Relaxed crystal structures

ZnScAlO4 (P2/m), relaxed in r2SCAN:
{"group": "P2/m", "cell": {"a": 5.63, "b": 3.219, "c": 8.604, "beta": 103.81}, "sites": [["Sc", "1a", 0, 0, 0], ["Sc", "1e", 0.5, 0.5, 0], ["Al", "2m", 0.7905, 0, 0.3566], ["Zn", "2n", 0.2865, 0.5, 0.3469], ["O", "2m", 0.7134, 0, 0.1323], ["O", "2n", 0.2109, 0.5, 0.113], ["O", "2m", 0.1191, 0, 0.3959], ["O", "2n", 0.6477, 0.5, 0.3743]]}

Zn3BeAl8O16 (P-4m2), relaxed in r2SCAN:
{"group": "P-4m2", "cell": {"a": 5.645, "c": 8.001}, "sites": [["Be", "1a", 0, 0, 0], ["Zn", "2g", 0, 0.5, 0.2488], ["Zn", "1c", 0.5, 0.5, 0.5], ["Al", "4k", 0.2477, 0.5, 0.88], ["Al", "4j", 0.2464, 0, 0.3703], ["O", "4j", 0.2583, 0, 0.1257], ["O", "4k", 0.279, 0.5, 0.1121], ["O", "4j", 0.2239, 0, 0.6097], ["O", "4k", 0.2201, 0.5, 0.645]]}

Zn5BeGa2Al10O24 (C2), relaxed in r2SCAN:
{"group": "C2", "cell": {"a": 8.053, "b": 8.052, "c": 12.792, "beta": 108.62}, "sites": [["Be", "2a", 0, 0.0022, 0], ["Zn", "4c", 0.8323, 0.2512, 0.1635], ["Zn", "4c", 0.165, 0.4992, 0.3306], ["Zn", "2b", 0, 0.7499, 0.5], ["Al", "4c", 0.1666, 0.3765, 0.0785], ["Al", "4c", 0.4148, 0.1286, 0.079], ["Ga", "4c", 0.2461, 0.1235, 0.2454], ["Al", "4c", 0.9995, 0.8767, 0.2458], ["Al", "4c", 0.0822, 0.1226, 0.4165], ["Al", "4c", 0.3321, 0.8729, 0.417], ["O", "4c", 0.1706, 0.1323, 0.0787], ["O", "4c", 0.9129, 0.8723, 0.0832], ["O", "4c", 0.928, 0.392, 0.075], ["O", "4c", 0.6473, 0.112, 0.0737], ["O", "4c", 0.0119, 0.1101, 0.2595], ["O", "4c", 0.2401, 0.8821, 0.2598], ["O", "4c", 0.259, 0.3658, 0.2337], ["O", "4c", 0.4826, 0.1424, 0.2339], ["O", "4c", 0.0738, 0.3598, 0.4251], ["O", "4c", 0.8512, 0.1366, 0.4264], ["O", "4c", 0.3143, 0.1085, 0.4098], ["O", "4c", 0.0901, 0.8866, 0.4052]]}

MgZn5BeAl10GeO24 (Cm), relaxed in r2SCAN:
{"group": "Cm", "cell": {"a": 24.868, "b": 5.675, "c": 5.708, "beta": 103.08}, "sites": [["Be", "2a", -0.0002, 0, -0.0001], ["Zn", "2a", 0.0812, 0, 0.572], ["Zn", "2a", 0.6635, 0, 0.6689], ["Zn", "2a", 0.7514, 0, 0.2479], ["Zn", "2a", 0.3366, 0, 0.3471], ["Zn", "2a", 0.4182, 0, 0.9192], ["Mg", "2a", 0.2082, 0, 0.4581], ["Ge", "2a", 0.208, 0, 0.9595], ["Al", "2a", 0.5391, 0, 0.2868], ["Al", "2a", 0.5387, 0, 0.7912], ["Al", "4b", 0.1213, 0.2476, 0.1214], ["Al", "4b", 0.2936, 0.2515, 0.7946], ["Al", "2a", 0.8781, 0, 0.6328], ["Al", "2a", 0.8782, 0, 0.1265], ["Al", "4b", 0.4603, 0.2525, 0.4607], ["O", "4b", 0.0405, 0.2601, 0.0393], ["O", "4b", 0.0368, 0.2803, 0.5366], ["O", "2a", 0.1246, 0, 0.3354], ["O", "2a", 0.1286, 0, 0.8974], ["O", "2a", 0.6172, 0, 0.3368], ["O", "2a", 0.6156, 0, 0.8972], ["O", "4b", 0.2144, 0.2325, 0.731], ["O", "4b", 0.201, 0.2325, 0.1854], ["O", "2a", 0.2921, 0, 0.5821], ["O", "2a", 0.2877, 0, 0.0211], ["O", "2a", 0.7977, 0, 0.5751], ["O", "2a", 0.7994, 0, 0.0243], ["O", "4b", 0.372, 0.2785, 0.8742], ["O", "4b", 0.3831, 0.2821, 0.3845], ["O", "2a", 0.9587, 0, 0.6998], ["O", "2a", 0.9588, 0, 0.219], ["O", "2a", 0.4623, 0, 0.682], ["O", "2a", 0.4625, 0, 0.2433]]}

Zn6BeAl10GeO24 (C2), relaxed in r2SCAN:
{"group": "C2", "cell": {"a": 8.065, "b": 8.091, "c": 12.735, "beta": 108.5}, "sites": [["Be", "2a", 0, 0.0015, 0], ["Zn", "4c", 0.8336, 0.2508, 0.1675], ["Zn", "4c", 0.1619, 0.5034, 0.3253], ["Ge", "2b", 0, 0.7448, 0.5], ["Al", "4c", 0.1653, 0.375, 0.0782], ["Al", "4c", 0.4121, 0.1274, 0.0774], ["Al", "4c", 0.2442, 0.1252, 0.2406], ["Al", "4c", 0.9969, 0.877, 0.2409], ["Zn", "4c", 0.0788, 0.1293, 0.4168], ["Al", "4c", 0.3387, 0.8737, 0.4177], ["O", "4c", 0.1706, 0.1306, 0.0804], ["O", "4c", 0.9111, 0.8704, 0.0807], ["O", "4c", 0.9269, 0.3911, 0.075], ["O", "4c", 0.6476, 0.1109, 0.0756], ["O", "4c", 0.0202, 0.1056, 0.2502], ["O", "4c", 0.2406, 0.8933, 0.2618], ["O", "4c", 0.2577, 0.3595, 0.2332], ["O", "4c", 0.4734, 0.1434, 0.2307], ["O", "4c", 0.0756, 0.3824, 0.428], ["O", "4c", 0.8333, 0.1484, 0.4166], ["O", "4c", 0.3363, 0.121, 0.4065], ["O", "4c", 0.0842, 0.8673, 0.4116]]}
